Relaxed surfaces of ZnNi2Sb (Fm-3m)

Miller indices refer to the conventional cell with roughly a = 6.0 Å. A slab's termination, or an adsorbate's site, needn't be the most stable one. Unless it was free, the lattice is the bulk crystal's, which may come from another functional.

A (110) slab (8 Ni, 4 Sb and 4 Zn atoms), relaxed in RPBE:
16
Lattice="4.3556 0 0 0 6.1598 0 0 0 20.8134" pbc="T T F"
Sb 0 3.08 6.806
Zn 0 0 7.157
Ni 2.178 1.695 7.436
Ni 2.178 4.465 7.436
Ni 0 1.717 9.185
Ni 0 4.443 9.185
Sb 2.178 0 9.32
Zn 2.178 3.08 9.517
Zn 0 0 11.296
Sb 0 3.08 11.494
Ni 2.178 1.363 11.628
Ni 2.178 4.797 11.628
Ni 0 1.385 13.377
Ni 0 4.775 13.377
Zn 2.178 3.08 13.656
Sb 2.178 0 14.008

A (110) slab with N added as an adsorbate (1 N, 16 Ni, 8 Sb and 8 Zn atoms), relaxed in RPBE with the first 16 atoms held:
33
Lattice="4.3556 6.1598 0 -4.3556 6.1598 0 0 0 20.8134" pbc="T T F"
Sb 0 3.08 5.556
Sb 0 9.24 5.556
Zn 0 0 5.907
Zn 0 6.16 5.907
Ni -2.178 4.465 6.186
Ni 2.178 4.465 6.186
Ni -2.178 7.855 6.186
Ni 2.178 7.855 6.186
Ni 0 1.717 7.935
Ni 0 4.443 7.935
Ni 0 7.877 7.935
Ni 0 10.603 7.935
Sb -2.178 6.16 8.07
Sb 2.178 6.16 8.07
Zn -2.178 3.08 8.267
Zn 2.178 3.08 8.267
Sb -0.156 3.08 10.205
Zn -0.251 6.031 10.195
Zn 4.104 6.288 10.195
Sb -0.171 9.24 10.238
Ni -2.562 4.815 10.297
Ni 1.794 7.505 10.297
Ni 1.942 4.782 10.427
Ni -2.414 7.537 10.427
Ni -0.213 7.535 12.171
Ni -0.213 10.944 12.171
Ni -0.11 1.754 12.418
Ni -0.11 4.406 12.418
Zn -2.127 9.24 12.508
Sb -2.346 6.113 12.683
Sb 2.009 6.207 12.683
Zn 1.473 9.24 12.961
N -0.942 3.08 13.31

A (110) slab with N added as an adsorbate (1 N, 16 Ni, 8 Sb and 8 Zn atoms), relaxed in RPBE with the first 16 atoms held:
33
Lattice="4.3556 6.1598 0 -4.3556 6.1598 0 0 0 20.8134" pbc="T T F"
Sb 0 3.08 5.556
Sb 0 9.24 5.556
Zn 0 0 5.907
Zn 0 6.16 5.907
Ni -2.178 4.465 6.186
Ni 2.178 4.465 6.186
Ni -2.178 7.855 6.186
Ni 2.178 7.855 6.186
Ni 0 1.717 7.935
Ni 0 4.443 7.935
Ni 0 7.877 7.935
Ni 0 10.603 7.935
Sb -2.178 6.16 8.07
Sb 2.178 6.16 8.07
Zn -2.178 3.08 8.267
Zn 2.178 3.08 8.267
Zn -0.199 6.12 9.998
Zn 4.169 6.157 10.001
Sb -0.14 3.121 10.203
Ni -2.45 7.539 10.324
Sb -0.113 9.263 10.301
Ni 1.948 4.809 10.429
Ni 1.888 7.487 10.462
Ni -2.443 4.798 10.588
Ni -0.028 1.335 12.1
Ni -0.235 4.805 12.149
Ni -0.492 7.382 12.074
Ni -0.309 11.066 12.135
N -2.414 7.63 12.276
Zn -2.064 2.968 12.388
Zn 1.965 3.432 12.615
Sb 1.923 6.299 12.849
Sb -2.445 5.658 13.289

A (110) slab (16 Ni, 8 Sb and 8 Zn atoms), relaxed in RPBE with the first 16 atoms held:
32
Lattice="4.3556 6.1598 0 -4.3556 6.1598 0 0 0 20.8134" pbc="T T F"
Sb 0 3.08 5.556
Sb 0 9.24 5.556
Zn 0 0 5.907
Zn 0 6.16 5.907
Ni -2.178 4.465 6.186
Ni 2.178 4.465 6.186
Ni -2.178 7.855 6.186
Ni 2.178 7.855 6.186
Ni 0 1.717 7.935
Ni 0 4.443 7.935
Ni 0 7.877 7.935
Ni 0 10.603 7.935
Sb -2.178 6.16 8.07
Sb 2.178 6.16 8.07
Zn -2.178 3.08 8.267
Zn 2.178 3.08 8.267
Zn -0.184 6.161 10.045
Zn 4.172 6.158 10.045
Sb -0.15 3.08 10.245
Sb -0.149 9.24 10.244
Ni -2.415 4.801 10.378
Ni 1.939 4.801 10.379
Ni -2.417 7.518 10.379
Ni 1.941 7.519 10.378
Ni -0.218 1.379 12.121
Ni -0.218 4.781 12.121
Ni -0.218 7.54 12.122
Ni -0.218 10.939 12.122
Zn 2.018 3.08 12.404
Zn 2.019 9.24 12.403
Sb -2.389 6.159 12.758
Sb 1.967 6.16 12.758

A (110) slab (14 Ni, 7 Sb and 7 Zn atoms), relaxed in r2SCAN:
28
Lattice="4.2554 0 0 0 6.0181 0 0 0 27.0463" pbc="T T F"
Sb 0 3.009 6.833
Zn 0 0 7.133
Ni 2.128 1.604 7.372
Ni 2.128 4.414 7.372
Ni 0 1.625 9.188
Ni 0 4.393 9.188
Sb 2.128 0 9.267
Zn 2.128 3.009 9.346
Zn 0 0 11.338
Ni 2.128 1.479 11.423
Sb 0 3.009 11.396
Ni 2.128 4.539 11.423
Sb 2.128 0 13.523
Ni 0 1.501 13.523
Zn 2.128 3.009 13.523
Ni 0 4.517 13.523
Ni 2.128 1.479 15.624
Ni 2.128 4.539 15.624
Zn 0 0 15.708
Sb 0 3.009 15.65
Zn 2.128 3.009 17.7
Sb 2.128 0 17.779
Ni 0 1.625 17.858
Ni 0 4.393 17.858
Ni 2.128 1.604 19.674
Ni 2.128 4.414 19.674
Zn 0 0 19.914
Sb 0 3.009 20.213

A (331) slab (32 Ni, 16 Sb and 16 Zn atoms), relaxed in r2SCAN with the first 22 atoms held:
64
Lattice="8.5108 0 0 2.1277 9.2745 0 0 0 25.3251" pbc="T T F"
Ni 2.128 5.369 10.937
Ni 6.383 5.369 10.937
Sb 4.255 3.905 11.282
Sb 8.511 3.905 11.282
Ni 2.128 2.441 11.627
Ni 6.383 2.441 11.627
Zn 4.255 0.976 11.972
Zn 8.511 0.976 11.972
Ni 4.255 8.786 12.317
Ni 8.511 8.786 12.317
Sb 2.128 7.322 12.663
Sb 6.383 7.322 12.663
Ni 4.255 5.858 13.008
Ni 8.511 5.858 13.008
Zn 2.128 4.393 13.353
Zn 6.383 4.393 13.353
Ni 4.255 2.929 13.698
Ni 8.511 2.929 13.698
Sb 2.128 1.464 14.043
Sb 6.383 1.464 14.043
Ni 0 0 14.388
Ni 4.255 0 14.388
Sb 4.271 2.812 7.12
Zn 8.525 0.164 7.771
Ni 6.311 1.332 7.771
Ni 2.225 1.352 7.775
Zn 6.393 9.237 7.796
Sb 2.15 6.407 8.275
Sb 6.376 6.385 8.299
Ni 8.524 7.847 8.448
Ni 4.253 7.892 8.413
Zn 6.507 3.538 8.804
Zn 2.031 3.561 8.797
Ni 4.267 4.907 8.9
Ni 8.526 5.088 9.045
Ni 8.531 2.186 9.389
Ni 4.264 2.005 9.646
Sb 2.082 0.523 9.997
Sb 6.439 0.518 9.994
Ni 2.146 8.131 10.291
Ni 6.366 8.238 10.273
Zn 4.273 6.775 10.579
Zn 8.492 6.853 10.663
Zn 8.53 7.791 14.662
Zn 4.237 7.869 14.747
Ni 6.365 6.513 15.034
Ni 2.145 6.406 15.053
Sb 4.302 4.847 15.329
Sb 8.455 4.852 15.331
Ni 2.119 3.365 15.679
Ni 6.363 3.183 15.936
Ni 6.368 0.281 16.28
Ni 2.116 0.462 16.425
Zn 4.352 1.809 16.528
Zn 8.387 1.831 16.521
Ni 4.258 6.751 16.912
Ni 8.498 6.797 16.877
Sb 6.36 8.237 17.05
Sb 2.135 8.259 17.026
Zn 2.118 5.407 17.529
Ni 4.158 4.018 17.55
Ni 8.583 4.038 17.554
Zn 6.369 5.206 17.555
Sb 2.112 2.558 18.206

A (111) slab (16 Ni, 8 Sb and 8 Zn atoms), relaxed in r2SCAN with the first 14 atoms held:
32
Lattice="4.2554 0 0 0 7.3706 0 0 0 28.1781" pbc="T T F"
Ni 0 0 11.483
Ni 2.128 3.685 11.483
Zn 0 2.457 12.352
Zn 2.128 6.142 12.352
Ni 2.128 1.228 13.22
Ni 0 4.914 13.22
Sb 0 0 14.089
Sb 2.128 3.685 14.089
Ni 0 2.457 14.958
Ni 2.128 6.142 14.958
Zn 2.128 1.228 15.826
Zn 0 4.914 15.826
Ni 0 0 16.695
Ni 2.128 3.685 16.695
Sb 0 2.378 7.153
Ni 2.128 1.214 8.148
Ni 0 4.742 8.264
Zn 0 7.18 8.361
Zn 2.128 3.687 8.621
Ni 2.128 6.102 9.486
Ni 0 2.469 9.84
Sb 2.128 1.165 10.584
Sb 0 4.956 10.645
Sb 2.128 6.1 17.533
Sb 0 2.52 17.594
Ni 2.128 1.217 18.338
Ni 0 4.954 18.692
Zn 0 7.368 19.557
Zn 2.128 3.876 19.817
Ni 2.128 6.314 19.914
Ni 0 2.471 20.03
Sb 2.128 1.307 21.025

A (210) slab (32 Ni, 16 Sb and 16 Zn atoms), relaxed in r2SCAN with the first 20 atoms held:
64
Lattice="7.3706 0 0 -2.4569 10.9875 0 0 0 25.0455" pbc="T T F"
Ni 0 1.648 11.177
Ni 1.228 4.395 11.177
Ni 2.457 7.142 11.177
Ni 3.685 9.889 11.177
Zn 4.914 1.099 11.85
Sb 6.142 3.846 11.85
Zn 0 6.592 11.85
Sb 1.228 9.339 11.85
Ni 2.457 0.549 12.523
Ni 3.685 3.296 12.523
Ni 4.914 6.043 12.523
Ni -1.228 8.79 12.523
Sb 0 0 13.196
Zn 1.228 2.747 13.196
Sb 2.457 5.494 13.196
Zn 3.685 8.241 13.196
Ni 6.142 2.197 13.868
Ni 0 4.944 13.868
Ni 1.228 7.691 13.868
Ni 2.457 10.438 13.868
Sb 4.454 4.999 6.867
Sb -0.042 9.819 7.661
Zn 0.625 2.992 7.806
Ni -0.625 5.024 7.78
Zn 3.365 1.721 7.881
Ni 5.48 2.947 7.869
Zn -1.492 7.314 7.912
Ni 2.832 4.006 8.54
Ni 1.253 0.804 8.699
Ni 3.653 6.607 8.722
Ni 4.936 9.442 8.752
Zn 2.467 8.833 8.929
Sb 6.095 0.694 8.952
Sb 1.219 6.007 9.063
Ni 0.08 8.28 9.815
Ni 1.227 10.912 9.814
Ni 6.071 5.579 10.01
Ni 4.745 2.711 10.076
Sb 2.335 2.239 10.487
Zn 3.709 4.956 10.546
Sb 4.898 7.736 10.58
Zn -1.197 10.405 10.615
Zn 4.883 4.428 14.431
Sb -1.213 7.097 14.465
Zn -0.024 9.877 14.5
Sb 3.808 1.607 14.559
Ni 1.397 1.135 14.969
Ni 4.985 9.254 15.036
Ni 2.458 3.921 15.232
Ni 3.606 6.554 15.23
Sb 2.466 8.826 15.982
Sb 0.048 3.152 16.093
Zn 1.218 6 16.116
Ni 4.889 3.042 16.346
Ni 6.12 5.392 16.294
Ni 0.032 8.226 16.323
Ni 0.853 10.827 16.505
Zn 5.177 7.519 17.133
Ni 0.662 0.899 17.177
Zn 5.517 0.853 17.24
Zn 2.777 2.125 17.165
Ni 4.311 9.809 17.265
Sb 3.728 5.014 17.385
Sb -0.769 9.834 18.179
